Relaxed surfaces of SrCu3O4 (Cmmm)

Miller indices refer to the conventional cell with roughly a = 5.4 Å, b = 10.9 Å, c = 3.5 Å. A slab's termination, or an adsorbate's site, needn't be the most stable one. Unless it was free, the lattice is the bulk crystal's, which may come from another functional.

A (001) slab (24 Cu, 32 O and 8 Sr atoms), relaxed in r2SCAN:
64
Lattice="6.1056 0 0 1.2072 9.7794 0 0 0 29.6379" pbc="T T F"
Sr 0 0 7.908
O 4.264 0.625 9.253
O 0.598 1.846 9.315
O 6.715 7.933 9.315
O 3.049 9.154 9.253
Cu 2.43 1.213 9.44
Cu 4.883 8.566 9.44
Cu 4.864 2.51 9.459
Cu 2.448 7.269 9.459
Cu 1.276 3.693 9.565
Cu 6.037 6.086 9.565
O 3.03 2.969 9.677
O 5.578 4.24 9.717
O 1.735 5.539 9.717
O 4.283 6.811 9.677
Sr 3.656 4.89 11.231
Sr 0 0 11.284
O 4.258 0.619 12.919
O 3.054 9.161 12.919
Cu 2.433 1.221 12.985
O 0.61 1.849 12.984
Cu 4.879 2.454 13.036
Cu 2.434 7.326 13.036
O 6.703 7.931 12.984
Cu 4.88 8.558 12.985
O 3.043 3.036 13.094
Cu 1.229 3.675 13.085
Cu 6.084 6.104 13.085
O 4.27 6.743 13.094
O 5.511 4.268 13.155
O 1.802 5.511 13.155
Sr 0 0 14.799
Sr 3.656 4.89 14.84
O 4.252 0.622 16.484
O 0.613 1.854 16.545
O 6.7 7.926 16.545
O 3.061 9.158 16.484
Cu 2.427 1.214 16.554
Cu 4.883 2.436 16.603
Cu 2.43 7.343 16.603
Cu 4.885 8.565 16.554
O 3.046 3.041 16.655
Cu 1.223 3.668 16.653
O 5.504 4.271 16.719
O 1.809 5.509 16.719
Cu 6.089 6.111 16.653
O 4.266 6.738 16.655
Sr 0 0 18.408
Sr 3.656 4.89 18.355
O 4.184 0.65 19.922
O 3.128 9.13 19.922
O 0.627 1.921 19.962
O 6.686 7.859 19.962
Cu 2.381 1.197 20.073
Cu 4.932 8.583 20.073
Cu 4.898 2.379 20.179
Cu 1.226 3.676 20.198
Cu 6.086 6.103 20.198
Cu 2.415 7.4 20.179
O 3.059 3.044 20.324
O 4.254 6.736 20.324
O 5.498 4.265 20.385
O 1.815 5.515 20.385
Sr 3.656 4.89 21.731

A (001) slab with H2O added as an adsorbate (24 Cu, 2 H, 33 O and 8 Sr atoms), relaxed in r2SCAN with the first 33 atoms held:
67
Lattice="6.1056 0 0 1.2072 9.7794 0 0 0 29.6379" pbc="T T F"
Sr 0 0 6.658
O 4.264 0.625 8.003
O 3.049 9.154 8.003
O 0.598 1.846 8.065
O 6.715 7.933 8.065
Cu 2.43 1.213 8.19
Cu 4.864 2.51 8.209
Cu 2.448 7.269 8.209
Cu 4.883 8.566 8.19
Cu 1.276 3.693 8.315
Cu 6.037 6.086 8.315
O 3.03 2.969 8.427
O 4.283 6.811 8.427
O 5.578 4.24 8.467
O 1.735 5.539 8.467
Sr 0 0 10.034
Sr 3.656 4.89 9.981
O 4.258 0.619 11.669
Cu 2.433 1.221 11.735
O 0.61 1.849 11.734
O 6.703 7.931 11.734
Cu 4.88 8.558 11.735
O 3.054 9.161 11.669
Cu 4.879 2.454 11.786
O 3.043 3.036 11.844
Cu 1.229 3.675 11.835
Cu 6.084 6.104 11.835
O 4.27 6.743 11.844
Cu 2.434 7.326 11.786
O 5.511 4.268 11.905
O 1.802 5.511 11.905
Sr 0 0 13.549
Sr 3.656 4.89 13.59
O 4.249 0.62 15.219
O 3.058 9.156 15.239
Cu 2.426 1.214 15.299
O 0.611 1.853 15.291
Cu 4.88 2.435 15.35
O 6.696 7.923 15.286
Cu 4.882 8.564 15.303
O 3.043 3.041 15.4
Cu 1.219 3.668 15.4
Cu 6.085 6.108 15.409
O 4.263 6.738 15.429
Cu 2.426 7.34 15.355
O 5.499 4.269 15.474
O 1.806 5.506 15.462
Sr 3.641 4.876 17.117
Sr 7.308 9.777 17.14
O 4.161 0.657 18.608
O 0.594 1.919 18.701
O 6.67 7.851 18.674
O 3.11 9.127 18.69
Cu 2.354 1.197 18.794
Cu 4.926 8.6 18.799
Cu 4.867 2.385 18.898
Cu 1.193 3.677 18.915
Cu 2.393 7.391 18.922
O 3.022 3.026 19.022
Cu 6.069 6.099 18.96
O 5.461 4.269 19.133
O 1.808 5.505 19.086
O 4.251 6.779 19.19
Sr 3.598 4.826 20.543
H 4.194 7.267 20.881
O 3.998 7.049 21.836
H 3.505 7.803 22.168

A (001) slab with NH3 added as an adsorbate (24 Cu, 3 H, 1 N, 32 O and 8 Sr atoms), relaxed in r2SCAN with the first 33 atoms held:
68
Lattice="6.1056 0 0 1.2072 9.7794 0 0 0 29.6379" pbc="T T F"
Sr 0 0 6.658
O 4.264 0.625 8.003
O 3.049 9.154 8.003
O 0.598 1.846 8.065
O 6.715 7.933 8.065
Cu 2.43 1.213 8.19
Cu 4.864 2.51 8.209
Cu 2.448 7.269 8.209
Cu 4.883 8.566 8.19
Cu 1.276 3.693 8.315
Cu 6.037 6.086 8.315
O 3.03 2.969 8.427
O 4.283 6.811 8.427
O 5.578 4.24 8.467
O 1.735 5.539 8.467
Sr 0 0 10.034
Sr 3.656 4.89 9.981
O 4.258 0.619 11.669
Cu 2.433 1.221 11.735
O 0.61 1.849 11.734
O 6.703 7.931 11.734
Cu 4.88 8.558 11.735
O 3.054 9.161 11.669
Cu 4.879 2.454 11.786
O 3.043 3.036 11.844
Cu 1.229 3.675 11.835
Cu 6.084 6.104 11.835
O 4.27 6.743 11.844
Cu 2.434 7.326 11.786
O 5.511 4.268 11.905
O 1.802 5.511 11.905
Sr 0 0 13.549
Sr 3.656 4.89 13.59
O 3.06 9.158 15.238
O 4.253 0.62 15.25
Cu 2.428 1.215 15.308
O 0.613 1.853 15.296
Cu 2.43 7.342 15.342
O 6.7 7.925 15.294
Cu 4.885 8.565 15.302
Cu 4.884 2.436 15.361
O 3.047 3.041 15.402
Cu 1.224 3.668 15.399
Cu 6.09 6.11 15.392
O 4.268 6.74 15.392
O 5.504 4.271 15.455
O 1.809 5.509 15.457
Sr 3.659 4.906 17.102
Sr 1.211 9.751 17.159
O 4.197 0.639 18.708
O 0.633 1.911 18.69
O 6.702 7.854 18.738
O 3.136 9.12 18.687
Cu 2.387 1.187 18.79
Cu 4.903 2.389 18.83
Cu 4.942 8.57 18.843
Cu 1.233 3.674 18.9
Cu 6.096 6.095 18.936
Cu 2.43 7.382 18.948
O 3.06 3.032 18.99
O 5.501 4.258 19.05
O 1.823 5.502 19.132
O 4.269 6.734 19.084
Sr 3.683 4.825 20.496
H 3.692 1.933 21.277
H 5.218 2.261 21.618
N 4.27 2.489 21.909
H 4.154 2.087 22.833
